Relaxed point defects in Ba3MgAl8 (P4/mmm)

Each is one defect in a periodic cell, named by the atoms that it adds and removes. Nearby atoms may have rearranged, and its site needn't be the most stable one. Unless it was free, the lattice is the bulk crystal's, which may come from another functional.

One interstitial H atom (Al8Ba3HMg), relaxed in r2SCAN with the lattice free:
13
Lattice="0 0 -15.0703 4.5208 0 15.0703 0 -4.548 15.0703" pbc="T T T"
Al 2.241 -0.001 -2.852
Ba 4.502 -0.001 -0.002
Al 2.241 -2.275 1.365
Al 2.241 -0.001 2.848
Al 4.502 -0.001 4.386
Ba 2.241 -2.275 5.615
H 4.501 -2.275 7.533
Mg 4.502 -0.001 7.533
Ba 2.241 -2.275 9.451
Al 4.501 -0.001 10.681
Al 4.501 -2.275 12.218
Al 2.241 -2.275 13.701
Al 4.501 -2.275 17.919
